Relaxed structures: P63/mmc Mg(10-10) on I4/mcm Zr2Ni(110)

3 cells of Mg(10-10) on 2 of Zr2Ni(110), with [0001] along [001]; the film is strained by +0.0% and −3.2% in the plane and +1.2% along its normal. The learned potential PET-MAD placed the film on the substrate, for up to three pairs of terminations. DFT then relaxed up to 6 Å on each side of the interface, with the rest of the substrate held and the rest of the film rigid, and the same atoms of each slab alone.

The interface (Mg30Ni12Zr24), relaxed in r2SCAN+rVV10:
66
Lattice="5.235 0 0 0 9.1227 0 0 0 40.32" pbc="T T F"
Zr 5.233 0.874 7.255
Zr 0 3.708 7.276
Zr 2.616 5.435 7.255
Zr 2.617 8.27 7.276
Zr 2.616 2.288 8.426
Zr 5.234 6.85 8.426
Ni 1.307 0.007 9.371
Ni 3.927 0.006 9.371
Ni 1.31 4.568 9.371
Ni 3.924 4.569 9.371
Zr 5.233 2.284 10.146
Zr 2.615 6.845 10.146
Zr 2.614 0.785 11.652
Zr 2.615 3.777 11.652
Zr 5.232 5.346 11.652
Zr 5.233 8.338 11.652
Zr 0 2.281 13.168
Zr 2.618 6.842 13.168
Ni 1.309 0 13.952
Ni 3.926 0 13.952
Ni 1.309 4.561 13.952
Ni 3.926 4.561 13.952
Zr 2.617 2.28 14.705
Zr 5.232 6.843 14.704
Zr 5.233 0.779 16.247
Zr 5.234 3.781 16.243
Zr 2.618 5.336 16.238
Zr 2.616 8.349 16.24
Zr 2.624 2.278 17.701
Zr 5.218 6.841 17.696
Ni 1.289 4.574 18.559
Ni 3.931 4.569 18.555
Ni 1.286 9.109 18.565
Ni 3.932 9.114 18.56
Zr 2.584 6.845 19.208
Zr 0.017 2.284 19.25
Mg 2.651 0.748 20.687
Mg 2.657 3.812 20.679
Mg 5.183 5.319 20.788
Mg 5.187 8.375 20.802
Mg 0.681 2.303 22.249
Mg 2.157 6.821 22.238
Mg 3.921 0.764 23.728
Mg 3.919 3.885 23.717
Mg 4.476 6.884 23.852
Mg 1.551 8.432 24.833
Mg 1.544 5.326 24.864
Mg 1.452 2.318 25.024
Mg 4.135 2.321 26.695
Mg 4.135 5.362 26.695
Mg 4.135 8.403 26.695
Mg 1.518 0.8 27.649
Mg 1.518 3.841 27.649
Mg 1.518 6.882 27.649
Mg 4.138 0.8 29.473
Mg 4.138 3.841 29.473
Mg 4.138 6.882 29.473
Mg 1.52 2.321 30.392
Mg 1.52 5.362 30.392
Mg 1.52 8.403 30.392
Mg 4.14 2.317 32.285
Mg 4.14 5.358 32.285
Mg 4.14 8.399 32.285
Mg 1.523 0.798 33.116
Mg 1.523 3.839 33.116
Mg 1.523 6.88 33.116

The strained slab of P63/mmc Mg(10-10) alone (Mg30), relaxed in r2SCAN+rVV10:
30
Lattice="5.235 0 0 0 9.1227 0 0 0 25.6" pbc="T T F"
Mg 4.105 2.335 6.857
Mg 4.105 5.376 6.857
Mg 4.105 8.416 6.857
Mg 1.487 0.814 7.686
Mg 1.487 3.855 7.686
Mg 1.487 6.895 7.686
Mg 4.102 0.816 9.579
Mg 4.102 3.857 9.579
Mg 4.102 6.898 9.579
Mg 1.483 2.336 10.499
Mg 1.483 5.377 10.499
Mg 1.483 8.418 10.499
Mg 4.098 2.336 12.322
Mg 4.098 5.377 12.322
Mg 4.098 8.418 12.322
Mg 1.48 0.814 13.277
Mg 1.48 3.855 13.277
Mg 1.48 6.896 13.277
Mg 4.101 0.815 15.1
Mg 4.101 3.856 15.1
Mg 4.101 6.897 15.1
Mg 1.483 2.335 16.019
Mg 1.483 5.376 16.019
Mg 1.483 8.417 16.019
Mg 4.103 2.332 17.913
Mg 4.103 5.373 17.913
Mg 4.103 8.414 17.913
Mg 1.486 0.812 18.743
Mg 1.486 3.853 18.743
Mg 1.486 6.894 18.743

The interface (Mg30Ni12Zr24), relaxed in r2SCAN+rVV10:
66
Lattice="5.235 0 0 0 9.1227 0 0 0 40.32" pbc="T T F"
Zr 5.233 2.284 7.003
Zr 2.615 6.846 7.003
Ni 1.305 0.001 7.642
Ni 3.921 0.004 7.642
Ni 1.303 4.565 7.642
Ni 3.923 4.563 7.642
Zr 2.616 2.281 8.477
Zr 5.233 6.843 8.477
Zr 5.23 0.789 9.894
Zr 5.229 3.772 9.897
Zr 2.612 5.351 9.894
Zr 2.611 8.334 9.897
Zr 2.617 2.283 11.425
Zr 5.234 6.844 11.425
Ni 1.309 0 12.219
Ni 3.926 0 12.219
Ni 1.309 4.561 12.219
Ni 3.926 4.561 12.219
Zr 0 2.281 13.003
Zr 2.618 6.842 13.003
Zr 2.617 0.776 14.534
Zr 2.617 3.765 14.515
Zr 0 5.358 14.468
Zr 0 8.348 14.491
Zr 2.616 6.832 15.927
Zr 5.233 2.286 16.123
Ni 1.301 0.038 16.798
Ni 3.93 0.037 16.797
Ni 1.301 4.521 16.753
Ni 3.929 4.523 16.754
Zr 5.234 6.834 17.485
Zr 2.614 2.273 17.763
Zr 2.611 5.304 18.84
Zr 2.616 8.23 18.829
Zr 5.229 0.827 19.157
Zr 5.229 3.837 19.165
Mg 5.232 7.005 20.519
Mg 2.607 2.625 20.828
Mg 2.603 8.821 21.705
Mg 2.613 5.794 21.76
Mg 5.216 1.192 22.333
Mg 5.222 4.242 22.347
Mg 2.577 1.273 24.218
Mg 2.577 4.24 24.271
Mg 2.556 7.324 24.339
Mg 5.182 5.805 25.122
Mg 5.193 2.75 25.199
Mg 5.182 8.845 25.159
Mg 2.57 2.758 27.046
Mg 2.57 5.799 27.046
Mg 2.57 8.84 27.046
Mg 5.187 1.237 28.001
Mg 5.187 4.277 28.001
Mg 5.187 7.319 28.001
Mg 2.573 1.237 29.824
Mg 2.573 4.278 29.824
Mg 2.573 7.319 29.824
Mg 5.19 2.758 30.743
Mg 5.19 5.799 30.743
Mg 5.19 8.84 30.743
Mg 2.575 2.754 32.637
Mg 2.575 5.795 32.637
Mg 2.575 8.836 32.637
Mg 5.193 1.235 33.467
Mg 5.193 4.276 33.467
Mg 5.193 7.316 33.467
